Relaxed structures from a DFT study of atomic H adsorbed on Ru(0001) precovered with 2.0 CH2CHCHCH2 per nm²

They can include metastable forms and reference structures, such as a clean host or a free molecule. Learned potentials proposed many of the starting structures, and made any amorphous part.

A slab (C8H13Ru64), relaxed in rev-vdW-DF2 with the first 32 atoms held:
85
Lattice="10.8425 0 0 -5.4212 9.3898 0 0 0 22.5" pbc="T T F"
Ru 0 1.565 6
Ru 2.711 1.565 6
Ru 5.421 1.565 6
Ru 8.132 1.565 6
Ru -1.355 3.912 6
Ru 1.355 3.912 6
Ru 4.066 3.912 6
Ru 6.777 3.912 6
Ru -2.711 6.26 6
Ru 0 6.26 6
Ru 2.711 6.26 6
Ru 5.421 6.26 6
Ru -4.066 8.607 6
Ru -1.355 8.607 6
Ru 1.355 8.607 6
Ru 4.066 8.607 6
Ru 1.355 0.783 8.138
Ru 4.066 0.783 8.138
Ru 6.777 0.783 8.138
Ru 9.487 0.783 8.138
Ru 0 3.13 8.138
Ru 2.711 3.13 8.138
Ru 5.421 3.13 8.138
Ru 8.132 3.13 8.138
Ru -1.355 5.477 8.138
Ru 1.355 5.477 8.138
Ru 4.066 5.477 8.138
Ru 6.777 5.477 8.138
Ru -2.711 7.825 8.138
Ru 0 7.825 8.138
Ru 2.711 7.825 8.138
Ru 5.421 7.825 8.138
Ru 4.075 3.921 10.231
Ru -2.713 6.239 10.227
Ru 0.002 1.561 10.284
Ru 2.704 1.568 10.271
Ru 5.416 1.573 10.274
Ru 8.141 1.571 10.263
Ru -1.351 3.913 10.277
Ru 1.359 3.899 10.254
Ru 6.772 3.9 10.273
Ru 0.004 6.249 10.272
Ru 2.705 6.256 10.268
Ru 5.431 6.276 10.286
Ru -4.055 8.617 10.252
Ru -1.353 8.608 10.275
Ru 1.355 8.602 10.273
Ru 4.07 8.6 10.283
Ru 1.341 0.794 12.337
Ru 4.075 0.783 12.328
Ru 6.786 0.79 12.34
Ru 9.445 0.814 12.315
Ru -0.039 3.123 12.327
Ru 5.429 3.136 12.327
Ru 8.12 3.118 12.323
Ru -1.383 5.476 12.312
Ru 4.07 5.474 12.314
Ru 6.789 5.461 12.338
Ru 0.003 7.841 12.321
Ru 2.699 7.843 12.315
Ru 2.709 3.127 12.4
Ru 1.316 5.509 12.43
Ru -2.71 7.825 12.383
Ru 5.368 7.854 12.426
H 5.413 0.019 13.437
C 3.78 3.975 14.181
C -2.936 6.514 14.19
H 3.954 5.083 14.326
H 7.013 5.834 14.348
C -4.474 8.525 14.41
C 2.442 3.519 14.501
C 1.307 4.437 14.487
C -3.145 7.922 14.471
H 0.929 0.227 14.602
H 4.622 3.411 14.62
C 1.391 5.861 14.585
H -2.045 6.045 14.638
C 5.132 7.82 14.588
H 0.339 3.971 14.727
H 2.331 6.316 14.915
H 0.506 6.392 14.948
H 4.272 8.403 14.928
H 5.183 6.813 15.014
H -2.366 8.474 15.006
H 2.322 2.583 15.054

A slab (C8H13Ru64), relaxed in rev-vdW-DF2 with the first 32 atoms held:
85
Lattice="10.8425 0 0 -5.4212 9.3898 0 0 0 22.5" pbc="T T F"
Ru 0 1.565 6
Ru 2.711 1.565 6
Ru 5.421 1.565 6
Ru 8.132 1.565 6
Ru -1.355 3.912 6
Ru 1.355 3.912 6
Ru 4.066 3.912 6
Ru 6.777 3.912 6
Ru -2.711 6.26 6
Ru 0 6.26 6
Ru 2.711 6.26 6
Ru 5.421 6.26 6
Ru -4.066 8.607 6
Ru -1.355 8.607 6
Ru 1.355 8.607 6
Ru 4.066 8.607 6
Ru 1.355 0.783 8.138
Ru 4.066 0.783 8.138
Ru 6.777 0.783 8.138
Ru 9.487 0.783 8.138
Ru 0 3.13 8.138
Ru 2.711 3.13 8.138
Ru 5.421 3.13 8.138
Ru 8.132 3.13 8.138
Ru -1.355 5.477 8.138
Ru 1.355 5.477 8.138
Ru 4.066 5.477 8.138
Ru 6.777 5.477 8.138
Ru -2.711 7.825 8.138
Ru 0 7.825 8.138
Ru 2.711 7.825 8.138
Ru 5.421 7.825 8.138
Ru 5.434 1.55 10.251
Ru 0.004 1.566 10.275
Ru 2.726 1.561 10.268
Ru 8.137 1.559 10.259
Ru -1.352 3.908 10.272
Ru 1.358 3.899 10.278
Ru 4.063 3.913 10.258
Ru 6.784 3.909 10.26
Ru -2.707 6.259 10.279
Ru -0.003 6.272 10.258
Ru 2.719 6.258 10.261
Ru 5.432 6.253 10.271
Ru -4.053 8.599 10.281
Ru -1.351 8.604 10.275
Ru 1.356 8.59 10.278
Ru 4.068 8.61 10.272
Ru 1.333 0.775 12.324
Ru 6.794 0.768 12.319
Ru 9.53 0.786 12.316
Ru 0.009 3.105 12.343
Ru 2.721 3.089 12.34
Ru -1.351 5.469 12.345
Ru 4.094 5.487 12.306
Ru 6.782 5.499 12.338
Ru 5.426 7.83 12.344
Ru -0.022 7.851 12.339
Ru 4.038 0.774 12.353
Ru 8.146 3.123 12.382
Ru 5.409 3.158 12.365
Ru 1.371 5.447 12.376
Ru -2.696 7.838 12.351
Ru 2.74 7.83 12.381
H -4.062 7.045 13.437
C 4.181 2.3 14.167
C 0.068 4.864 14.168
H 6.672 1.195 14.335
C 6.705 2.325 14.294
C 1.381 7.019 14.33
H 4.176 1.187 14.385
H -0.89 5.429 14.382
H 0.409 7.583 14.395
C 7.987 2.94 14.542
C 5.438 2.977 14.487
C 1.292 5.591 14.494
H 3.281 2.746 14.632
H 0.002 3.848 14.601
C 2.587 7.773 14.558
H 8.774 2.282 14.926
H 5.415 3.92 15.043
H 7.962 3.927 15.021
H 2.086 5.081 15.049
H 3.431 7.223 14.991
H 2.476 8.781 14.968

A slab (C8H13Ru64), relaxed in rev-vdW-DF2 with the first 32 atoms held:
85
Lattice="10.8425 0 0 -5.4212 9.3898 0 0 0 22.5" pbc="T T F"
Ru 0 1.565 6
Ru 2.711 1.565 6
Ru 5.421 1.565 6
Ru 8.132 1.565 6
Ru -1.355 3.912 6
Ru 1.355 3.912 6
Ru 4.066 3.912 6
Ru 6.777 3.912 6
Ru -2.711 6.26 6
Ru 0 6.26 6
Ru 2.711 6.26 6
Ru 5.421 6.26 6
Ru -4.066 8.607 6
Ru -1.355 8.607 6
Ru 1.355 8.607 6
Ru 4.066 8.607 6
Ru 1.355 0.783 8.138
Ru 4.066 0.783 8.138
Ru 6.777 0.783 8.138
Ru 9.487 0.783 8.138
Ru 0 3.13 8.138
Ru 2.711 3.13 8.138
Ru 5.421 3.13 8.138
Ru 8.132 3.13 8.138
Ru -1.355 5.477 8.138
Ru 1.355 5.477 8.138
Ru 4.066 5.477 8.138
Ru 6.777 5.477 8.138
Ru -2.711 7.825 8.138
Ru 0 7.825 8.138
Ru 2.711 7.825 8.138
Ru 5.421 7.825 8.138
Ru 2.72 6.246 10.249
Ru -0.004 6.271 10.232
Ru 0.006 1.569 10.269
Ru 2.728 1.563 10.272
Ru 5.436 1.55 10.258
Ru 8.134 1.561 10.259
Ru -1.349 3.908 10.27
Ru 1.364 3.906 10.279
Ru 4.07 3.913 10.268
Ru 6.784 3.908 10.26
Ru -2.701 6.256 10.28
Ru 5.429 6.253 10.272
Ru -4.051 8.599 10.273
Ru -1.349 8.615 10.275
Ru 1.368 8.593 10.296
Ru 4.066 8.606 10.273
Ru 1.33 0.787 12.32
Ru 6.796 0.763 12.321
Ru 9.539 0.789 12.312
Ru 0.022 3.097 12.315
Ru 2.697 3.092 12.342
Ru -1.342 5.477 12.325
Ru 4.086 5.509 12.325
Ru 6.788 5.502 12.329
Ru -2.704 7.84 12.343
Ru -0.011 7.82 12.34
Ru 5.457 7.85 12.331
Ru 4.046 0.778 12.354
Ru 8.157 3.137 12.386
Ru 5.41 3.16 12.37
Ru 1.353 5.47 12.386
Ru 2.765 7.849 12.43
H -4.052 7.051 13.444
C 4.215 2.315 14.17
C 0.326 6.31 14.193
C 6.739 2.358 14.314
H 4.215 1.204 14.389
H 6.72 1.234 14.363
C 2.832 6.668 14.43
H 0.167 7.419 14.358
C 5.464 3.004 14.488
C 1.656 5.801 14.477
H 3.308 2.761 14.622
C 8.012 2.989 14.558
H -0.519 5.755 14.635
H 3.793 6.159 14.635
C 2.809 8.092 14.594
H 8.813 2.349 14.941
H 3.732 8.569 14.937
H 5.432 3.951 15.036
H 7.98 3.983 15.021
H 1.75 4.858 15.024
H 1.897 8.54 14.998

A slab (C8H13Ru64), relaxed in rev-vdW-DF2 with the first 32 atoms held:
85
Lattice="10.8425 0 0 -5.4212 9.3898 0 0 0 22.5" pbc="T T F"
Ru 0 1.565 6
Ru 2.711 1.565 6
Ru 5.421 1.565 6
Ru 8.132 1.565 6
Ru -1.355 3.912 6
Ru 1.355 3.912 6
Ru 4.066 3.912 6
Ru 6.777 3.912 6
Ru -2.711 6.26 6
Ru 0 6.26 6
Ru 2.711 6.26 6
Ru 5.421 6.26 6
Ru -4.066 8.607 6
Ru -1.355 8.607 6
Ru 1.355 8.607 6
Ru 4.066 8.607 6
Ru 1.355 0.783 8.138
Ru 4.066 0.783 8.138
Ru 6.777 0.783 8.138
Ru 9.487 0.783 8.138
Ru 0 3.13 8.138
Ru 2.711 3.13 8.138
Ru 5.421 3.13 8.138
Ru 8.132 3.13 8.138
Ru -1.355 5.477 8.138
Ru 1.355 5.477 8.138
Ru 4.066 5.477 8.138
Ru 6.777 5.477 8.138
Ru -2.711 7.825 8.138
Ru 0 7.825 8.138
Ru 2.711 7.825 8.138
Ru 5.421 7.825 8.138
Ru 2.711 1.548 10.282
Ru 0.002 1.562 10.269
Ru 5.432 1.561 10.281
Ru 8.134 1.56 10.263
Ru -1.347 3.902 10.259
Ru 1.365 3.9 10.252
Ru 4.064 3.91 10.27
Ru 6.786 3.913 10.258
Ru 5.419 6.242 10.282
Ru -2.701 6.257 10.285
Ru 0.002 6.256 10.256
Ru 2.711 6.256 10.271
Ru -4.067 8.608 10.268
Ru -1.343 8.612 10.259
Ru 1.364 8.598 10.267
Ru 4.073 8.595 10.255
Ru 4.094 0.773 12.32
Ru 6.764 0.774 12.347
Ru 2.752 3.095 12.334
Ru 5.457 3.119 12.31
Ru 8.107 3.144 12.312
Ru -0.025 3.158 12.334
Ru 6.792 5.467 12.345
Ru -2.68 7.83 12.338
Ru 2.684 7.847 12.339
Ru 5.445 7.798 12.324
Ru -0.015 7.852 12.312
Ru 1.384 0.769 12.382
Ru 9.469 0.808 12.385
Ru -1.359 5.459 12.365
Ru 1.335 5.501 12.38
Ru 4.097 5.462 12.383
H -2.704 6.285 13.432
C 0.247 4.6 14.206
C 2.917 9.331 14.186
H 2.756 3.473 14.322
C 2.775 4.609 14.276
H 5.411 8.186 14.325
C 5.443 9.319 14.286
H 0.255 3.481 14.368
H 2.905 8.215 14.373
C 9.603 0.597 14.498
C 1.509 5.266 14.493
H 7.445 0.4 14.645
C 1.31 0.518 14.551
C 4.056 5.211 14.55
H -0.637 5.039 14.693
H 4.854 4.54 14.882
H -3.322 9.228 14.885
H 1.314 1.48 15.076
H 9.591 1.527 15.075
H 1.496 6.193 15.075
H 4.046 6.171 15.079

A slab (C8H13Ru64), relaxed in rev-vdW-DF2 with the first 32 atoms held:
85
Lattice="10.8425 0 0 -5.4212 9.3898 0 0 0 22.5" pbc="T T F"
Ru 0 1.565 6
Ru 2.711 1.565 6
Ru 5.421 1.565 6
Ru 8.132 1.565 6
Ru -1.355 3.912 6
Ru 1.355 3.912 6
Ru 4.066 3.912 6
Ru 6.777 3.912 6
Ru -2.711 6.26 6
Ru 0 6.26 6
Ru 2.711 6.26 6
Ru 5.421 6.26 6
Ru -4.066 8.607 6
Ru -1.355 8.607 6
Ru 1.355 8.607 6
Ru 4.066 8.607 6
Ru 1.355 0.783 8.138
Ru 4.066 0.783 8.138
Ru 6.777 0.783 8.138
Ru 9.487 0.783 8.138
Ru 0 3.13 8.138
Ru 2.711 3.13 8.138
Ru 5.421 3.13 8.138
Ru 8.132 3.13 8.138
Ru -1.355 5.477 8.138
Ru 1.355 5.477 8.138
Ru 4.066 5.477 8.138
Ru 6.777 5.477 8.138
Ru -2.711 7.825 8.138
Ru 0 7.825 8.138
Ru 2.711 7.825 8.138
Ru 5.421 7.825 8.138
Ru 0.005 1.562 10.272
Ru 2.719 1.562 10.274
Ru 5.422 1.558 10.281
Ru 8.147 1.56 10.271
Ru -1.348 3.91 10.261
Ru 1.361 3.907 10.265
Ru 4.069 3.909 10.262
Ru 6.785 3.911 10.276
Ru -2.713 6.268 10.272
Ru -0.006 6.258 10.251
Ru 2.726 6.264 10.259
Ru 5.427 6.253 10.261
Ru -4.041 8.604 10.258
Ru -1.349 8.608 10.277
Ru 1.362 8.594 10.264
Ru 4.066 8.612 10.277
Ru 1.367 0.793 12.342
Ru 6.793 0.798 12.35
Ru 9.471 0.785 12.346
Ru 2.741 3.116 12.316
Ru 8.13 3.104 12.31
Ru 4.064 5.43 12.303
Ru -1.369 5.469 12.32
Ru -2.668 7.835 12.338
Ru 0.017 7.843 12.346
Ru 2.673 7.838 12.341
Ru 4.064 0.775 12.356
Ru -0.006 3.122 12.385
Ru 5.409 3.136 12.354
Ru 1.394 5.474 12.367
Ru 6.776 5.451 12.38
Ru 5.398 7.827 12.372
H 5.447 1.565 13.427
C 1.255 6.986 14.17
C -5.329 9.261 14.161
C 0.019 4.786 14.288
H -0.943 5.383 14.324
C 6.733 7.053 14.328
H 1.057 0.426 14.37
H 0.291 7.543 14.387
H -3.137 7.619 14.388
C -0.093 3.37 14.542
C 1.216 5.558 14.489
C 5.54 7.84 14.494
H 10.084 0.435 14.593
C 6.795 5.631 14.554
H 2.086 7.547 14.638
H -1.058 3.022 14.928
H 0.772 2.901 15.028
H 5.899 5.167 14.984
H 7.725 5.236 14.971
H 4.699 7.401 15.041
H 2.038 5.109 15.055
